Relaxed point defects in NaSn2TlK2O6 (Cm)

Each is one defect in a periodic cell, named by the atoms that it adds and removes. Nearby atoms may have rearranged, and its site needn't be the most stable one. Unless it was free, the lattice is the bulk crystal's, which may come from another functional.

One interstitial Sn atom (K10Na5O30Sn11Tl5, charge +4), loosely relaxed in r2SCAN:
61
Lattice="0 -9.8428 0 -7.6374 0 6.4875 -6.5226 -4.9214 -6.3293" pbc="T T T"
O -5.789 -9.834 -5.338
Na -4.815 -4.916 -4.51
K -4.712 -11.525 -3.231
K -4.711 -8.147 -3.219
K -7.463 -13.191 -3.093
K -7.463 -6.483 -3.1
Tl -7.356 -9.837 -2.688
Tl -4.184 -4.914 -2.126
O -9.582 -12.901 -1.207
O -9.58 -6.768 -1.203
O -12.412 -4.915 -1.161
O -12.48 -11.651 -1.109
O -9.231 -9.834 -1.121
O -12.48 -8.021 -1.115
O -6.296 -4.913 -1.07
O -6.744 -11.646 -1.042
O -3.632 -9.834 -0.982
O -6.741 -8.025 -1.047
O -3.96 -6.789 -0.953
O -3.965 -3.03 -0.965
Sn -11.328 -13.07 -0.133
Sn -11.328 -6.602 -0.134
Sn -8.55 -11.498 0.011
Na -11.379 -9.835 -0.007
Sn -8.55 -8.171 0.01
Sn -2.895 -8.217 0.045
Na -8.514 -4.911 -0.035
Sn -2.893 -1.611 0.042
Na -5.705 -9.835 0.112
Sn -5.744 -6.583 0.183
Sn -5.745 -3.241 0.183
Na -2.747 -4.92 0.434
O -10.642 -4.915 0.875
O -13.278 -13.144 0.964
O -1.778 -9.836 1.009
O -13.279 -6.53 0.965
O -10.367 -11.688 1.104
O -10.366 -7.982 1.1
O -1.747 -6.847 1.068
O -1.753 -2.987 1.062
O -7.903 -9.834 1.192
O -7.547 -6.738 1.163
O -4.962 -4.912 1.217
O -7.548 -3.087 1.161
O -4.619 -8.055 1.262
O -4.617 -1.771 1.264
Tl -9.698 -9.837 2.79
Tl -3.825 -9.834 3.082
K -6.69 -8.255 3.11
K -9.39 -6.524 3.108
K -3.72 -6.438 3.127
K -3.721 -3.389 3.13
K -9.392 -3.306 3.111
K -6.689 -1.573 3.107
Tl -6.586 -4.914 3.447
O -8.666 -8.19 5.284
O -8.522 -4.915 5.291
O -8.667 -1.638 5.285
Sn -7.75 -9.837 6.175
Sn -7.699 -6.513 6.405
Sn -7.701 -3.314 6.403

One interstitial Sn atom (K10Na5O30Sn11Tl5, charge +2), relaxed in r2SCAN:
61
Lattice="0 -9.8428 0 -7.6374 0 6.4875 -6.5226 -4.9214 -6.3293" pbc="T T T"
Na -6.448 -4.919 -6.033
O -5.406 -12.838 -5.179
O -5.405 -6.847 -5.178
Tl -7.494 -9.846 -3.354
K -7.425 -13.245 -3.117
K -7.42 -6.441 -3.128
K -4.883 -11.597 -2.757
K -4.887 -8.089 -2.752
Tl -10.267 -4.921 -2.776
Tl -4.458 -4.921 -2.545
O -9.187 -9.843 -1.256
O -9.578 -12.946 -1.067
O -12.464 -11.798 -1.129
O -12.463 -7.889 -1.131
O -9.58 -6.741 -1.062
O -12.167 -4.922 -1.05
O -6.698 -11.728 -1.032
O -3.511 -9.846 -0.973
O -6.701 -7.957 -1.037
O -1.156 -7.981 -0.981
O -6.346 -4.922 -1.012
O -1.157 -1.871 -0.983
Na -11.467 -9.843 -0.879
O -3.882 -6.677 -0.894
O -3.883 -3.172 -0.894
Sn -8.471 -11.463 -0.05
Sn -8.473 -8.223 -0.051
Sn -11.399 -13.156 0.056
Sn -14.121 -11.501 0.136
Na -5.668 -9.845 0.116
Sn -14.121 -8.188 0.137
Sn -11.398 -6.529 0.056
Na -8.531 -4.924 0.06
Sn -2.849 -8.188 0.225
Sn -5.699 -6.57 0.171
Na -2.776 -4.925 0.176
Sn -5.699 -3.275 0.173
Sn -2.848 -1.662 0.226
O -10.326 -11.525 0.988
O -10.327 -8.16 0.984
O -13.069 -9.842 1.092
O -7.846 -9.843 1.085
O -10.595 -4.92 1.147
O -7.521 -6.752 1.209
O -7.522 -3.091 1.206
O -2.067 -9.845 1.275
O -4.652 -8.027 1.253
O -1.711 -6.715 1.29
O -5.026 -4.924 1.341
O -1.711 -3.131 1.288
O -4.65 -1.821 1.259
Sn -11.062 -9.841 1.883
Tl -6.869 -4.924 2.966
K -6.591 -8.321 3.112
K -6.588 -1.526 3.111
K -9.533 -6.664 3.193
K -3.815 -6.533 3.199
K -3.815 -3.313 3.204
K -9.53 -3.187 3.186
Tl -9.118 -9.85 4.125
O -8.393 -4.926 5.497

One interstitial Sn atom (K10Na5O30Sn11Tl5, charge +3, atomic moments summing to 0.8 μB), loosely relaxed in r2SCAN:
61
Lattice="0 -9.8428 0 -7.6374 0 6.4875 -6.5226 -4.9214 -6.3293" pbc="T T T"
O -5.782 -9.834 -5.325
Na -4.89 -4.912 -4.57
K -4.689 -11.517 -3.215
K -4.69 -8.155 -3.215
K -7.451 -13.192 -3.112
K -7.452 -6.482 -3.118
Tl -7.352 -9.835 -2.72
Tl -4.252 -4.917 -2.163
O -9.56 -12.895 -1.197
O -9.556 -6.774 -1.193
O -12.254 -4.915 -1.202
O -12.463 -11.637 -1.123
O -6.732 -11.65 -1.052
O -9.219 -9.835 -1.131
O -12.461 -8.036 -1.131
O -6.73 -8.022 -1.055
O -6.326 -4.914 -1.058
O -3.639 -9.835 -0.99
O -3.973 -6.761 -0.95
O -3.977 -3.063 -0.958
Sn -11.318 -13.065 -0.122
Sn -11.316 -6.606 -0.124
Sn -0.07 -6.508 -0.063
Sn -0.07 -3.319 -0.066
Sn -8.535 -11.494 0.001
Na -11.375 -9.835 0
Sn -8.535 -8.175 0.002
Na -8.519 -4.91 -0.025
Sn -2.902 -1.625 0.049
Na -5.698 -9.836 0.111
Sn -2.902 -8.203 0.053
Sn -5.751 -6.58 0.19
Sn -5.751 -3.246 0.19
Na -2.766 -4.912 0.393
O -10.635 -4.913 0.927
O -13.228 -13.047 0.987
O -1.824 -9.835 1.007
O -13.226 -6.623 0.986
O -10.337 -11.669 1.102
O -10.34 -8.002 1.099
O -1.77 -6.826 1.112
O -1.771 -3.001 1.106
O -7.879 -9.835 1.181
O -7.551 -6.746 1.165
O -4.97 -4.913 1.221
O -7.551 -3.079 1.163
O -4.641 -8.046 1.257
O -4.637 -1.782 1.26
Tl -9.665 -9.835 2.789
Tl -3.804 -9.834 3.124
K -6.687 -8.246 3.123
K -9.406 -6.494 3.089
K -3.729 -6.441 3.128
K -3.733 -3.387 3.134
K -9.407 -3.34 3.09
K -6.687 -1.583 3.119
Tl -6.591 -4.917 3.512
O -8.738 -8.052 5.278
O -8.523 -4.915 5.307
O -8.739 -1.775 5.276
Sn -7.793 -9.836 6.068

O in place of one K atom (K9Na5O31Sn10Tl5, charge +1), loosely relaxed in r2SCAN:
60
Lattice="0 -9.8428 0 -7.6374 0 6.4875 -6.5226 -4.9214 -6.3293" pbc="T T T"
O -5.799 -9.9 -5.251
O -5.492 -6.779 -5.245
O -7.931 -11.721 -3.793
Tl -4.982 -4.924 -3.63
K -4.744 -11.486 -3.239
K -4.618 -8.302 -3.244
K -7.746 -6.613 -3.133
Tl -7.854 -13.524 -2.453
Tl -7.406 -9.805 -2.539
O -6.861 -11.759 -1.157
O -12.388 -11.716 -1.088
O -3.622 -9.934 -1.143
O -3.924 -6.847 -1.062
O -3.965 -3.115 -1.109
O -9.507 -12.971 -1.007
O -9.223 -9.892 -1.039
O -12.464 -8.072 -1.02
O -6.778 -8.062 -1.024
O -1.164 -8.017 -1.031
O -9.556 -6.815 -0.995
O -12.062 -4.977 -1.032
O -6.562 -4.931 -1.006
Na -2.896 -4.95 -0.064
Sn -11.345 -13.203 0.042
Sn -2.964 -8.339 0.049
Sn -0.056 -3.333 0.027
Na -0.059 -0.045 -0.003
Sn -11.345 -6.623 0.053
Sn -5.679 -6.619 0.086
Sn -5.67 -3.326 0.089
Sn -2.899 -1.721 0.057
Sn -8.545 -11.5 0.225
Na -11.335 -9.874 0.169
Na -5.662 -9.888 0.179
Sn -8.562 -8.211 0.199
Na -8.541 -5.009 0.317
O -1.771 -6.727 1.141
O -4.942 -4.977 1.127
O -1.826 -3.171 1.126
O -13.101 -12.988 1.169
O -10.34 -11.766 1.205
O -7.761 -9.871 1.212
O -2.161 -9.892 1.153
O -4.641 -8.057 1.206
O -7.436 -3.082 1.227
O -4.659 -1.884 1.171
O -10.343 -8.041 1.26
O -7.43 -6.826 1.263
O -10.695 -4.967 1.285
K -6.422 -8.408 3.167
K -3.799 -3.343 3.195
K -6.403 -1.539 3.195
K -9.562 -6.542 3.328
K -3.925 -6.548 3.253
K -9.594 -3.395 3.332
Tl -6.655 -4.902 3.537
Tl -9.343 -9.903 3.732
O -8.406 -4.991 5.33
O -8.76 -1.876 5.375
Sn -7.571 -6.591 6.425

O in place of one K atom (K9Na5O31Sn10Tl5, charge +3), loosely relaxed in r2SCAN:
60
Lattice="0 -9.8428 0 -7.6374 0 6.4875 -6.5226 -4.9214 -6.3293" pbc="T T T"
Sn -6.478 -11.487 -6.259
Sn -6.568 -8.196 -6.194
Na -6.61 -4.904 -5.907
O -5.422 -6.753 -5.254
O -5.902 -9.852 -4.996
O -7.884 -11.772 -3.678
K -4.472 -8.279 -3.269
K -4.686 -11.567 -3.221
K -7.265 -6.415 -3.188
Tl -7.314 -9.959 -2.66
Tl -4.544 -4.889 -2.728
Tl -9.908 -4.82 -2.656
O -6.812 -8.302 -1.397
O -11.866 -4.912 -1.412
O -9.194 -9.891 -1.267
O -9.584 -6.637 -1.301
O -9.618 -13.032 -1.206
O -12.463 -11.634 -1.06
O -6.731 -11.603 -1.109
O -6.345 -4.97 -1.101
O -12.506 -8.049 -1.03
O -3.92 -6.807 -0.988
O -3.935 -3.122 -1.036
O -3.499 -9.904 -0.889
O -1.16 -1.764 -0.888
O -1.198 -8.052 -0.819
Sn -8.513 -8.277 -0.062
Sn -11.354 -13.141 0.016
Sn -8.492 -11.506 0.029
Sn -11.368 -6.563 -0.017
Sn -5.621 -6.478 0.148
Na -8.469 -4.949 0.104
Na -2.832 -4.894 0.098
Sn -5.727 -3.297 0.065
Na -11.318 -9.851 0.182
Na -5.669 -9.878 0.151
Sn -2.977 -8.246 0.221
Sn -2.946 -1.762 0.214
O -7.442 -6.859 0.937
O -10.265 -11.72 1.037
O -10.248 -7.973 0.97
O -10.644 -4.947 1.035
O -7.814 -9.852 1.07
O -7.501 -3.114 1.095
O -13.051 -12.952 1.173
O -4.937 -4.885 1.206
O -4.708 -1.872 1.229
O -4.713 -8.008 1.259
O -1.801 -6.646 1.279
O -1.797 -3.118 1.299
O -2.461 -9.827 1.66
K -6.631 -8.275 3.08
K -9.398 -6.559 3.077
K -3.774 -3.396 3.144
K -9.424 -3.279 3.144
K -6.569 -1.564 3.078
K -3.892 -6.452 3.231
Tl -6.636 -4.873 3.718
Tl -9.303 -9.874 4.025
O -8.382 -4.938 5.487

O in place of one K atom (K9Na5O31Sn10Tl5, charge -1), loosely relaxed in r2SCAN:
60
Lattice="0 -9.8428 0 -7.6374 0 6.4875 -6.5226 -4.9214 -6.3293" pbc="T T T"
Na -6.546 -4.953 -6.272
O -5.509 -12.939 -5.255
O -5.872 -9.866 -5.258
O -5.524 -6.824 -5.28
Tl -7.606 -10.072 -3.429
K -4.599 -11.343 -3.29
K -7.449 -6.834 -3.272
K -4.668 -8.248 -3.193
K -10.283 -8.167 -3.087
Tl -5.045 -4.669 -3.062
Tl -8.558 -4.163 -2.682
O -6.922 -12.184 -2.448
O -3.631 -9.872 -1.21
O -4.01 -3.143 -1.182
O -12.437 -8.05 -1.07
O -3.958 -6.812 -1.084
O -12.454 -11.688 -1.033
O -6.766 -11.723 -1.042
O -9.328 -9.867 -0.963
O -6.765 -8.024 -1.022
O -9.57 -6.763 -0.991
O -6.521 -4.965 -0.962
O -12.097 -4.945 -1.003
O -9.632 -12.875 -0.917
Na -2.901 -4.977 -0.07
Sn -2.922 -1.688 -0.054
Na -5.687 -9.847 0.017
Sn -0.055 -6.624 -0.028
Sn -11.4 -13.174 0.142
Sn -2.905 -8.25 0.057
Sn -8.539 -8.218 0.117
Sn -11.349 -6.571 0.105
Sn -5.712 -6.628 0.104
Sn -5.696 -3.388 0.128
Sn -8.636 -11.442 0.215
Na -11.376 -9.848 0.18
Na -8.535 -4.989 0.287
O -2.137 -9.937 0.988
O -1.856 -3.151 0.978
O -1.816 -6.759 1.106
O -4.661 -1.893 1.106
O -7.728 -9.87 1.195
O -4.629 -8.059 1.203
O -10.341 -8.022 1.247
O -4.906 -4.983 1.19
O -7.475 -3.039 1.217
O -10.384 -11.697 1.31
O -7.465 -6.822 1.294
O -10.658 -4.942 1.279
K -6.419 -8.376 3.182
K -3.853 -6.526 3.245
K -9.503 -3.409 3.234
K -6.386 -1.508 3.156
K -9.587 -6.507 3.274
Tl -6.594 -4.956 3.586
Tl -9.32 -9.839 3.677
O -8.77 -8.044 5.345
O -8.402 -4.967 5.282
O -8.757 -1.863 5.25
Sn -7.692 -3.289 6.403

O in place of one K atom (K9Na5O31Sn10Tl5, charge -3), loosely relaxed in r2SCAN:
60
Lattice="0 -9.8428 0 -7.6374 0 6.4875 -6.5226 -4.9214 -6.3293" pbc="T T T"
Na -6.525 -14.699 -6.188
O -5.451 -12.793 -5.287
O -5.781 -9.81 -5.326
O -5.492 -6.759 -5.231
K -4.482 -11.26 -3.335
O -7.502 -13.617 -3.104
Tl -7.501 -11.366 -3.098
K -10.006 -8.317 -3.115
K -5.01 -8.316 -3.092
K -7.504 -6.586 -3.13
Tl -5.311 -4.496 -3.109
Tl -9.693 -14.341 -3.036
K -10.526 -11.266 -2.918
O -3.653 -9.827 -1.194
O -12.373 -11.632 -1.065
O -3.965 -6.805 -1.11
O -3.969 -3.048 -1.126
O -12.378 -7.954 -1.037
O -6.747 -7.968 -0.95
O -9.54 -6.75 -0.994
O -9.574 -12.801 -0.936
O -9.246 -9.817 -0.904
O -12.128 -4.877 -0.945
O -6.699 -11.636 -0.759
O -6.38 -4.949 -0.835
Sn -2.856 -8.203 -0.036
Na -8.502 -4.871 0.027
Na -2.861 -4.894 -0.014
Sn -2.874 -1.655 -0.025
Sn -11.337 -13.091 0.128
Na -11.331 -9.776 0.128
Na -5.656 -9.812 0.127
Sn -5.644 -6.575 0.147
Sn -11.336 -6.51 0.128
Sn -8.509 -11.419 0.247
Sn -8.51 -8.175 0.175
Sn -5.665 -3.283 0.174
O -1.81 -6.708 0.882
O -2.139 -9.874 0.961
O -1.769 -3.059 1.057
O -4.556 -7.977 1.241
O -10.553 -4.877 1.209
O -4.544 -1.883 1.238
O -10.298 -11.638 1.32
O -7.721 -9.79 1.325
O -10.306 -7.956 1.275
O -7.429 -6.73 1.337
O -4.85 -4.904 1.305
O -7.465 -3.091 1.391
Tl -6.787 -4.85 3.09
K -6.295 -1.46 3.236
K -6.505 -8.298 3.27
K -9.841 -6.409 3.345
K -9.649 -3.381 3.319
Tl -9.334 -9.791 3.607
O -8.684 -8.019 5.228
O -8.423 -4.871 5.265
O -8.726 -1.809 5.269
Sn -7.633 -6.502 6.359
Sn -7.64 -3.25 6.421

O in place of one K atom (K9Na5O31Sn10Tl5, charge +2, atomic moments summing to 0.8 μB), loosely relaxed in r2SCAN:
60
Lattice="0 -9.8428 0 -7.6374 0 6.4875 -6.5226 -4.9214 -6.3293" pbc="T T T"
Sn -6.481 -11.49 -6.266
Sn -6.576 -8.2 -6.228
Na -6.565 -4.91 -6.081
O -5.451 -12.953 -5.258
O -5.466 -6.759 -5.228
O -5.881 -9.85 -5.055
O -7.882 -11.774 -3.71
K -4.679 -11.503 -3.219
K -4.542 -8.263 -3.239
K -7.339 -6.363 -3.226
Tl -4.643 -4.829 -2.827
Tl -7.386 -10.004 -2.624
Tl -9.966 -4.819 -2.618
O -6.881 -8.32 -1.45
O -9.262 -9.908 -1.198
O -9.601 -6.721 -1.153
O -12.009 -4.925 -1.165
O -9.628 -13.002 -1.055
O -6.768 -11.617 -1.077
O -3.563 -9.89 -1.086
O -6.367 -4.963 -1.062
O -3.94 -3.114 -1.086
O -12.435 -11.645 -1.01
O -12.478 -8.063 -0.987
O -3.91 -6.779 -1.036
O -1.144 -1.816 -1.026
O -1.178 -7.992 -0.93
Sn -8.556 -8.274 -0.022
Na -2.825 -4.883 0.049
Sn -11.365 -13.156 0.126
Sn -8.529 -11.514 0.09
Na -5.68 -9.854 0.124
Sn -2.953 -8.283 0.104
Sn -11.373 -6.569 0.083
Sn -5.713 -3.271 0.061
Sn -2.915 -1.707 0.117
Na -11.33 -9.858 0.231
Sn -5.58 -6.453 0.152
Na -8.46 -4.959 0.163
O -7.396 -6.891 0.948
O -7.806 -9.848 1.096
O -10.267 -7.994 1.103
O -7.472 -3.1 1.144
O -10.283 -11.717 1.175
O -4.674 -8.014 1.196
O -10.608 -4.96 1.161
O -4.893 -4.866 1.2
O -1.805 -3.102 1.222
O -4.68 -1.839 1.17
O -2.269 -9.86 1.285
O -1.787 -6.649 1.254
K -6.569 -8.283 3.107
K -3.726 -3.359 3.116
K -6.498 -1.568 3.125
K -9.41 -6.54 3.177
K -3.854 -6.511 3.242
K -9.401 -3.338 3.207
Tl -6.569 -4.885 3.765
Tl -9.289 -9.883 3.876
O -8.373 -4.943 5.438

O in place of one K atom (K9Na5O31Sn10Tl5, charge -2, atomic moments summing to 0.8 μB), loosely relaxed in r2SCAN:
60
Lattice="0 -9.8428 0 -7.6374 0 6.4875 -6.5226 -4.9214 -6.3293" pbc="T T T"
Na -6.524 -4.895 -6.252
O -5.45 -12.86 -5.268
O -5.789 -9.835 -5.26
O -5.488 -6.756 -5.219
K -4.516 -11.32 -3.295
Tl -5.164 -4.563 -3.154
O -7.496 -13.34 -3.093
Tl -7.512 -10.706 -3.079
K -10.128 -8.274 -3.11
K -4.892 -8.275 -3.104
K -7.503 -6.57 -3.138
Tl -9.839 -14.42 -2.965
O -3.612 -9.827 -1.145
O -3.931 -6.797 -1.077
O -3.944 -3.063 -1.135
O -12.386 -11.655 -1.044
O -9.237 -9.842 -0.97
O -12.388 -7.976 -1.024
O -6.734 -7.985 -0.992
O -9.538 -6.747 -1.003
O -12.092 -4.894 -0.972
O -9.576 -12.862 -0.949
O -6.728 -11.646 -0.891
O -6.413 -4.94 -0.929
Sn -2.836 -8.193 0.042
Na -2.854 -4.915 0.013
Sn -2.861 -1.651 0.012
Sn -11.338 -13.105 0.136
Na -11.336 -9.806 0.129
Na -5.661 -9.83 0.109
Sn -8.498 -8.188 0.138
Sn -5.655 -6.577 0.106
Sn -11.337 -6.539 0.125
Na -8.508 -4.899 0.08
Sn -5.674 -3.277 0.099
Sn -8.513 -11.45 0.207
O -2.108 -9.866 1.048
O -1.78 -6.721 1.018
O -1.773 -3.075 1.079
O -4.58 -7.995 1.243
O -10.588 -4.902 1.236
O -4.581 -1.87 1.196
O -10.29 -11.654 1.307
O -7.737 -9.812 1.274
O -10.283 -7.978 1.255
O -7.423 -6.732 1.306
O -4.902 -4.913 1.257
O -7.442 -3.094 1.324
Tl -6.765 -4.882 3.052
K -6.371 -1.49 3.23
K -6.563 -8.302 3.267
K -9.589 -3.374 3.324
K -9.775 -6.432 3.356
K -3.978 -6.41 3.374
Tl -9.365 -9.807 3.629
O -8.703 -8.019 5.283
O -8.414 -4.897 5.313
O -8.725 -1.812 5.305
Sn -7.635 -6.531 6.413
Sn -7.633 -3.273 6.448

O in place of one Na atom (K10Na4O31Sn10Tl5, charge +1), loosely relaxed in r2SCAN:
60
Lattice="0 -9.8428 0 -7.6374 0 6.4875 -6.5226 -4.9214 -6.3293" pbc="T T T"
O -5.841 -9.925 -5.289
O -5.462 -6.961 -5.157
O -5.41 -12.925 -5.06
O -5.75 -4.322 -4.416
K -7.344 -6.388 -3.432
K -4.466 -8.366 -3.283
K -4.512 -11.336 -3.242
K -7.654 -13.091 -3.12
Tl -7.378 -9.779 -2.753
Tl -4.55 -4.892 -2.675
Tl -10.209 -5.006 -2.604
O -4.053 -6.55 -1.39
O -6.454 -4.891 -1.266
O -4.004 -3.204 -1.285
O -3.522 -9.858 -1.189
O -6.828 -7.979 -1.184
O -9.607 -12.967 -1.077
O -6.782 -11.645 -1.111
O -9.295 -9.856 -1.119
O -12.491 -8.029 -1.057
O -9.671 -6.73 -1.02
O -12.03 -4.947 -0.994
O -12.529 -11.794 -0.889
Sn -5.786 -6.532 -0.055
Na -5.659 -9.839 0.025
Sn -0.155 -6.54 -0.036
Na -2.875 -4.922 0.03
Sn -5.759 -3.279 -0.008
Sn -0.065 -3.294 0.012
Sn -2.835 -1.654 0.048
Sn -11.321 -13.187 0.123
Sn -8.547 -11.466 0.08
Sn -2.814 -8.297 0.065
Sn -8.573 -8.207 0.067
Na -11.343 -9.87 0.186
Sn -11.447 -6.595 0.183
Na -8.531 -4.935 0.159
O -4.627 -7.931 0.917
O -5.003 -4.926 1.014
O -4.629 -1.894 1.018
O -7.749 -9.832 1.097
O -7.483 -6.765 1.121
O -1.87 -6.764 1.096
O -7.489 -3.091 1.137
O -1.847 -3.141 1.109
O -10.314 -11.718 1.187
O -2.239 -9.883 1.173
O -10.314 -8.033 1.19
O -10.688 -4.944 1.363
K -3.754 -6.496 3.029
K -6.477 -8.263 3.073
K -9.341 -6.528 3.119
K -9.326 -3.351 3.146
K -3.717 -3.344 3.089
K -6.489 -1.598 3.076
Tl -6.473 -4.945 3.773
Tl -9.122 -9.879 3.888
O -8.831 -7.944 5.316
O -8.415 -4.921 5.265
O -8.821 -1.94 5.326

O in place of one Na atom (K10Na4O31Sn10Tl5, charge -1), loosely relaxed in r2SCAN:
60
Lattice="0 -9.8428 0 -7.6374 0 6.4875 -6.5226 -4.9214 -6.3293" pbc="T T T"
Sn -6.561 -11.444 -6.241
Sn -6.57 -8.203 -6.197
O -5.735 -9.833 -5.187
O -5.436 -12.792 -5.147
O -5.436 -6.849 -5.117
K -7.407 -13.243 -3.318
K -4.267 -8.383 -3.264
K -4.329 -11.336 -3.238
K -7.304 -6.586 -3.22
Tl -4.537 -4.912 -2.937
Tl -7.297 -9.883 -2.835
Tl -10.226 -4.929 -2.592
O -6.791 -11.712 -1.15
O -3.997 -6.716 -1.226
O -6.486 -4.95 -1.195
O -3.994 -3.142 -1.184
O -9.653 -12.936 -1.09
O -9.282 -9.849 -1.131
O -6.759 -8.059 -1.116
O -9.637 -6.752 -1.077
O -1.24 -2.074 -1.051
O -12.463 -11.67 -1.016
O -3.477 -9.852 -1.029
O -12.483 -7.973 -0.999
O -12.12 -4.914 -1.011
Sn -2.869 -8.057 -0.061
Sn -8.546 -11.484 0.043
Na -5.626 -9.862 0.036
Sn -8.54 -8.23 0.048
Sn -5.729 -6.56 -0.023
Na -2.844 -4.924 -0.038
Sn -5.77 -3.343 -0.019
Sn -2.946 -1.792 0.041
Sn -11.417 -13.115 0.148
Na -8.524 -4.933 0.082
Na -11.304 -9.841 0.189
Sn -11.414 -6.552 0.151
O -1.391 -9.382 0.661
O -4.966 -4.949 1.044
O -7.746 -9.859 1.099
O -4.599 -7.975 1.062
O -7.48 -6.763 1.094
O -7.519 -3.117 1.104
O -4.709 -1.933 1.091
O -10.283 -11.681 1.178
O -10.28 -7.999 1.171
O -1.85 -6.651 1.169
O -10.598 -4.91 1.195
O -1.856 -3.222 1.212
O -2.29 -0.411 1.464
K -6.397 -8.181 2.959
K -9.282 -6.441 3.039
K -6.436 -1.656 2.959
K -3.721 -6.474 3.078
K -3.723 -3.367 3.106
K -9.303 -3.271 3.156
Tl -6.495 -4.903 3.838
Tl -8.343 -9.814 4.631
O -8.855 -7.597 5.257
O -8.316 -4.87 5.376

O in place of one Na atom (K10Na4O31Sn10Tl5, charge -3), loosely relaxed in r2SCAN:
60
Lattice="0 -9.8428 0 -7.6374 0 6.4875 -6.5226 -4.9214 -6.3293" pbc="T T T"
Sn -6.583 -11.647 -6.19
O -5.896 -9.788 -5.189
O -5.491 -6.868 -5.234
O -5.207 -12.326 -4.697
K -7.219 -13.341 -3.427
K -7.303 -6.524 -3.324
K -3.781 -11.127 -3.159
K -4.424 -8.244 -3.21
Tl -7.249 -10.004 -2.971
Tl -4.477 -4.854 -2.708
Tl -10.009 -4.956 -2.619
O -11.87 -5.156 -1.34
O -1.559 -7.578 -1.193
O -6.503 -4.943 -1.164
O -9.758 -12.997 -1.072
O -6.855 -11.761 -1.149
O -9.352 -9.898 -1.136
O -12.532 -8.081 -1.055
O -6.814 -8.033 -1.127
O -9.609 -6.846 -1.067
O -4.11 -6.718 -1.07
O -4.018 -3.102 -1.099
O -1.317 -2.073 -1.11
O -12.454 -11.582 -0.971
O -3.705 -9.814 -1.025
O -13.673 -13.702 -0.014
Sn -8.618 -11.549 0.003
Na -5.751 -9.87 0.003
Sn -8.585 -8.301 0.034
Sn -5.818 -6.566 0.048
Sn -5.788 -3.32 0.025
Sn -2.994 -8.188 0.1
Sn -11.448 -6.629 0.058
Na -8.603 -4.957 0.094
Na -2.846 -4.979 0.062
Sn -0.136 -3.309 0.064
Sn -2.953 -1.638 0.107
Sn -11.635 -13.188 0.228
Na -11.399 -9.933 0.267
O -7.787 -9.91 1.07
O -2.14 -9.846 1.056
O -7.557 -6.817 1.146
O -5.017 -4.936 1.107
O -7.545 -3.155 1.108
O -4.743 -1.876 1.138
O -10.258 -11.768 1.164
O -10.358 -8.066 1.157
O -4.736 -7.987 1.176
O -10.725 -4.981 1.152
O -1.924 -3.108 1.23
O -1.867 -6.789 1.289
K -9.372 -6.529 3.026
K -6.522 -1.652 2.994
K -6.366 -8.229 3.075
K -9.293 -3.383 3.098
K -3.777 -3.392 3.138
K -3.75 -6.511 3.17
Tl -6.584 -4.982 3.854
Tl -8.378 -9.696 4.669
O -8.414 -4.952 5.385

O in place of one Na atom (K10Na4O31Sn10Tl5, charge +2, atomic moments summing to 0.8 μB), loosely relaxed in r2SCAN:
60
Lattice="0 -9.8428 0 -7.6374 0 6.4875 -6.5226 -4.9214 -6.3293" pbc="T T T"
O -5.828 -9.925 -5.289
O -5.446 -6.953 -5.19
O -5.378 -12.953 -5.063
O -5.683 -4.349 -4.411
K -7.284 -6.418 -3.411
K -4.466 -11.337 -3.252
K -4.42 -8.353 -3.306
K -7.58 -13.062 -3.122
Tl -7.348 -9.775 -2.792
Tl -10.122 -5.012 -2.609
Tl -4.55 -4.885 -2.599
O -4.044 -6.576 -1.33
O -6.448 -4.89 -1.256
O -9.62 -13.013 -1.172
O -6.809 -7.981 -1.179
O -11.988 -4.951 -1.167
O -4.007 -3.178 -1.231
O -6.766 -11.642 -1.099
O -9.272 -9.861 -1.148
O -3.492 -9.855 -1.096
O -12.513 -8.024 -1.087
O -1.212 -7.972 -1.102
O -9.666 -6.708 -1.123
O -1.209 -1.906 -1.099
O -12.553 -11.808 -0.905
Na -5.665 -9.837 0.027
Sn -8.546 -8.223 0.037
Sn -5.798 -6.528 -0.027
Sn -0.162 -6.534 -0.026
Sn -5.774 -3.279 0.023
Sn -0.073 -3.296 0.016
Sn -11.323 -13.192 0.058
Sn -8.525 -11.452 0.061
Sn -2.857 -8.254 0.115
Sn -11.455 -6.597 0.116
Na -2.874 -4.914 0.072
Sn -2.867 -1.672 0.106
Na -11.344 -9.873 0.153
Na -8.537 -4.936 0.158
O -4.661 -7.928 0.976
O -5.017 -4.924 1.04
O -10.3 -11.738 1.104
O -7.752 -9.83 1.095
O -10.301 -8.011 1.096
O -7.514 -6.759 1.104
O -1.87 -6.751 1.132
O -7.52 -3.097 1.127
O -1.845 -3.136 1.15
O -4.654 -1.893 1.073
O -10.685 -4.955 1.23
O -2.381 -9.861 1.373
K -6.487 -8.263 3.044
K -9.365 -6.545 3.104
K -3.761 -6.473 3.051
K -3.741 -3.389 3.096
K -9.356 -3.332 3.138
K -6.505 -1.59 3.052
Tl -6.522 -4.948 3.743
Tl -9.111 -9.873 3.957
O -8.444 -4.918 5.282
